Relaxed crystal structures

Cs2NaLaI6 (Fm-3m), relaxed in r2SCAN+rVV10:
{"group": "Fm-3m", "cell": {"a": 12.356}, "sites": [["Cs", "8c", 0.25, 0.25, 0.25], ["La", "4a", 0, 0, 0], ["Na", "4b", 0.5, 0.5, 0.5], ["I", "24e", 0.2526, 0, 0]]}

Cs2NaAcI6 (P21/c), relaxed in r2SCAN+rVV10:
{"group": "P2_1/n", "cell": {"a": 8.413, "b": 9.046, "c": 12.463, "beta": 89.26}, "sites": [["Cs", "4e", 0.4686, 0.0809, 0.2495], ["Ac", "2a", 0, 0, 0], ["Na", "2d", 0, 0, 0.5], ["I", "4e", -0.081, -0.0071, 0.2548], ["I", "4e", 0.19, 0.3083, 0.0379], ["I", "4e", 0.3178, -0.1953, 0.0411]]}

Cs2BaSrI6 (P21/c), relaxed in r2SCAN+rVV10:
{"group": "P2_1/n", "cell": {"a": 8.387, "b": 9.415, "c": 12.746, "beta": 89.74}, "sites": [["Cs", "4e", 0.4582, 0.0955, 0.2485], ["Ba", "2a", 0, 0, 0], ["Sr", "2d", 0, 0, 0.5], ["I", "4e", -0.1046, -0.021, 0.2563], ["I", "4e", 0.1765, 0.3197, 0.0503], ["I", "4e", 0.3341, -0.1934, 0.0517]]}

Cs2BaSrI6 (C2/m), relaxed in r2SCAN+rVV10:
{"group": "C2/m", "cell": {"a": 15.708, "b": 4.912, "c": 12.588, "beta": 90.41}, "sites": [["Cs", "4i", 0.2504, 0, 0.2561], ["Ba", "2a", 0, 0, 0], ["Sr", "2c", 0, 0, 0.5], ["I", "4i", 0.9366, 0, 0.2561], ["I", "4i", 0.6461, 0, 0.0527], ["I", "4i", 0.6363, 0, 0.4522]]}

Cs2RaSrI6 (P21/c), relaxed in r2SCAN+rVV10:
{"group": "P2_1/n", "cell": {"a": 8.385, "b": 9.539, "c": 12.835, "beta": 89.51}, "sites": [["Cs", "4e", 0.4552, 0.099, 0.2474], ["Ra", "2a", 0, 0, 0], ["Sr", "2d", 0, 0, 0.5], ["I", "4e", -0.1132, -0.0271, 0.26], ["I", "4e", 0.1753, 0.3246, 0.054], ["I", "4e", 0.3416, -0.195, 0.0561]]}

Cs2KAcI6 (P21/c), relaxed in r2SCAN+rVV10:
{"group": "P2_1/n", "cell": {"a": 8.335, "b": 9.517, "c": 12.717, "beta": 91.26}, "sites": [["Cs", "4e", 0.4537, 0.098, 0.2479], ["K", "2a", 0, 0, 0], ["Ac", "2d", 0, 0, 0.5], ["I", "4e", -0.1086, -0.0246, 0.2543], ["I", "4e", 0.1734, 0.3253, 0.0497], ["I", "4e", 0.3366, -0.1973, 0.0516]]}

Cs2BaSrI6 (R3), relaxed in r2SCAN+rVV10:
{"group": "R3", "cell": {"a": 9.209, "c": 21.486}, "sites": [["Cs", "3a", 0, 0, 0.293], ["Cs", "3a", 0, 0, 0.7917], ["Ba", "3a", 0, 0, 0.0275], ["Sr", "3a", 0, 0, 0.5265], ["I", "9b", 0.2673, 0.3552, 0.1036], ["I", "9b", -0.2538, -0.3316, -0.0643]]}

Cs2RaCaI6 (P21/c), relaxed in r2SCAN+rVV10:
{"group": "P2_1/n", "cell": {"a": 8.403, "b": 9.322, "c": 12.671, "beta": 89.48}, "sites": [["Cs", "4e", 0.4608, 0.0923, 0.2465], ["Ra", "2a", 0, 0, 0], ["Ca", "2d", 0, 0, 0.5], ["I", "4e", -0.1008, -0.0193, 0.2653], ["I", "4e", 0.1886, 0.3273, 0.0478], ["I", "4e", 0.3382, -0.2042, 0.0507]]}

Cs2BaSrI6 (P21/m), relaxed in r2SCAN+rVV10:
{"group": "P2_1/m", "cell": {"a": 9.71, "b": 5.136, "c": 18.952, "beta": 91.03}, "sites": [["Cs", "2e", 0.3774, 0.25, 0.7026], ["Cs", "2e", 0.8836, 0.25, 0.818], ["Ba", "2e", 0.2256, 0.25, 0.4522], ["Sr", "2e", 0.6927, 0.25, 0.0482], ["I", "2e", 0.1559, 0.25, 0.0259], ["I", "2e", 0.6304, 0.25, 0.4488], ["I", "2e", 0.3287, 0.25, 0.2824], ["I", "2e", 0.834, 0.25, 0.2017], ["I", "2e", -0.0002, 0.25, 0.6004], ["I", "2e", 0.5059, 0.25, 0.8995]]}

Cs2BaSrI6 (P21/c), relaxed in r2SCAN+rVV10:
{"group": "P2_1/c", "cell": {"a": 8.194, "b": 12.606, "c": 9.849, "beta": 107.52}, "sites": [["Cs", "4e", 0.5004, 0.2471, 0.1253], ["Ba", "2a", 0, 0, 0], ["Sr", "2c", 0, 0, 0.5], ["I", "4e", -0.1259, 0.2562, -0.0309], ["I", "4e", 0.2809, 0.0503, 0.3297], ["I", "4e", 0.2845, 0.0491, -0.188]]}

Cs2NaAcI6 (P21/c), relaxed in r2SCAN+rVV10:
{"group": "P2_1/c", "cell": {"a": 8.186, "b": 12.263, "c": 9.514, "beta": 106.9}, "sites": [["Cs", "4e", 0.506, 0.2516, 0.1263], ["Ac", "2a", 0, 0, 0], ["Na", "2c", 0, 0, 0.5], ["I", "4e", -0.1086, 0.2547, -0.0273], ["I", "4e", 0.2775, 0.0462, 0.3196], ["I", "4e", 0.2765, 0.046, -0.1815]]}

Cs2NaAcI6 (Pmc21), relaxed in r2SCAN+rVV10:
{"group": "Pmc2_1", "cell": {"a": 5.176, "b": 18.893, "c": 9.332}, "sites": [["Cs", "2a", 0, 0.4594, 0.385], ["Cs", "2b", 0.5, 0.0651, 0.6314], ["Ac", "2a", 0, 0.2083, 0.2356], ["Na", "2b", 0.5, 0.2977, 0.7945], ["I", "2a", 0, 0.215, 0.6038], ["I", "2b", 0.5, 0.3047, 0.3313], ["I", "2a", 0, 0.04, 0.3319], ["I", "2b", 0.5, 0.4465, 0.6733], ["I", "2a", 0, 0.3325, -0.0086], ["I", "2b", 0.5, 0.1446, 1.0277]]}

Cs2NaAcI6 (C2/m), relaxed in r2SCAN+rVV10:
{"group": "C2/m", "cell": {"a": 14.455, "b": 8.548, "c": 7.868, "beta": 101.22}, "sites": [["Cs", "4i", 0.6627, 0, 0.2297], ["Ac", "2a", 0, 0, 0], ["Na", "2c", 0, 0, 0.5], ["I", "4i", 0.1765, 0, 0.3244], ["I", "8j", -0.0926, 0.2594, 0.2161]]}

Cs2NaAcI6 (R-3), relaxed in r2SCAN+rVV10:
{"group": "R-3", "cell": {"a": 8.954, "c": 20.804}, "sites": [["Cs", "6c", 0, 0, 0.2431], ["Na", "3a", 0, 0, 0], ["Ac", "3b", 0, 0, 0.5], ["I", "18f", 0.0045, 0.4315, 0.7476]]}

Cs2KAcI6 (R3), relaxed in r2SCAN+rVV10:
{"group": "R3", "cell": {"a": 9.301, "c": 20.899}, "sites": [["Cs", "3a", 0, 0, 0.293], ["Cs", "3a", 0, 0, 0.8007], ["K", "3a", 0, 0, 0.0384], ["Ac", "3a", 0, 0, 0.5349], ["I", "9b", 0.2741, 0.3598, 0.11], ["I", "9b", -0.2588, -0.3405, -0.05]]}
